Relaxed surfaces of AgHg2InSe4 (I-42m)

Miller indices refer to the conventional cell with roughly a = 6.1 Å, c = 12.2 Å. A slab's termination, or an adsorbate's site, needn't be the most stable one. Unless it was free, the lattice is the bulk crystal's, which may come from another functional.

A (001) slab (3 Ag, 6 Hg, 3 In and 12 Se atoms), relaxed in r2SCAN+rVV10:
24
Lattice="6.1291 0 0 0 6.1291 0 0 0 32.4766" pbc="T T F"
Hg 0 3.065 8.551
Se 4.305 1.423 8.653
Se 1.824 4.706 8.653
Ag 0 0 10.007
In 3.065 3.065 10.291
Se 1.472 1.539 11.671
Se 4.657 4.59 11.671
Hg 3.065 0 13.136
Hg 0 3.065 13.316
Se 4.581 1.496 14.777
Se 1.549 4.633 14.777
In 0 0 16.238
Ag 3.065 3.065 16.238
Se 1.549 1.496 17.7
Se 4.581 4.633 17.7
Hg 0 3.065 19.161
Hg 3.065 0 19.341
Se 4.657 1.539 20.806
Se 1.472 4.59 20.806
In 3.065 3.065 22.185
Ag 0 0 22.469
Se 1.824 1.423 23.824
Se 4.305 4.706 23.824
Hg 0 3.065 23.925

A (001) slab (3 Ag, 6 Hg, 3 In and 12 Se atoms), relaxed in r2SCAN+rVV10 with the first 12 atoms held:
24
Lattice="6.1291 0 0 0 6.1291 0 0 0 31.0145" pbc="T T F"
Se 4.608 1.521 11.763
Se 1.521 4.608 11.763
In 0 0 13.226
Ag 3.065 3.065 13.226
Se 1.521 1.521 14.688
Se 4.608 4.608 14.688
Hg 3.065 0 16.238
Hg 0 3.065 16.238
Se 4.586 1.544 17.789
Se 1.544 4.586 17.789
Ag 0 0 19.251
In 3.065 3.065 19.251
In 3.065 3.065 6.549
Ag 0 0 8.375
Se 1.726 1.726 8.629
Se 4.403 4.403 8.629
Hg 3.065 0 10.199
Hg 0 3.065 10.199
Se 1.57 1.57 20.71
Se 4.559 4.559 20.71
Hg 3.065 0 22.307
Hg 0 3.065 22.307
Se 5.283 0.846 23.734
Se 0.846 5.283 23.734
